Relaxed surfaces of ZrTi3N4 (Cmmm)

Miller indices refer to the conventional cell with roughly a = 6.2 Å, b = 8.7 Å, c = 3.1 Å. A slab's termination, or an adsorbate's site, needn't be the most stable one. Unless it was free, the lattice is the bulk crystal's, which may come from another functional.

A (201) slab (20 N, 15 Ti and 5 Zr atoms), relaxed in r2SCAN:
40
Lattice="6.1262 0 0 0.0054 6.1262 0 0 0 23.7703" pbc="T T F"
N 3.105 3.102 7.522
N 6.093 3.1 7.534
N 3.105 6.091 7.534
N 6.097 6.091 7.462
Zr 1.538 1.536 7.56
Ti 4.586 1.552 7.719
Ti 1.556 4.585 7.719
Ti 4.591 4.587 7.696
Zr 0.006 0.006 9.727
Ti 3.059 0.008 9.723
N 1.571 1.57 9.717
N 4.559 1.572 9.738
Ti 0.011 3.059 9.723
Ti 3.059 3.057 9.719
N 1.576 4.558 9.738
N 4.561 4.557 9.672
N 3.024 3.021 11.828
N 0.04 0.04 11.942
N 3.021 0.04 11.885
Ti 1.532 1.53 11.885
Ti 4.595 1.53 11.885
N 0.042 3.021 11.885
Ti 1.534 4.594 11.885
Zr 4.598 4.594 11.885
Ti 3.052 0.001 14.048
N 4.63 1.489 14.033
Ti 0.004 3.052 14.048
Zr 3.058 3.055 14.044
N 1.493 4.629 14.033
Ti 0.004 0.004 14.052
N 1.492 1.491 14.053
N 4.634 4.63 14.099
Ti 4.604 1.509 16.051
Ti 1.513 4.602 16.051
Ti 4.604 4.6 16.075
Zr 1.526 1.525 16.21
N 6.09 3.097 16.236
N 3.102 6.087 16.236
N 6.091 6.085 16.249
N 3.098 3.096 16.308
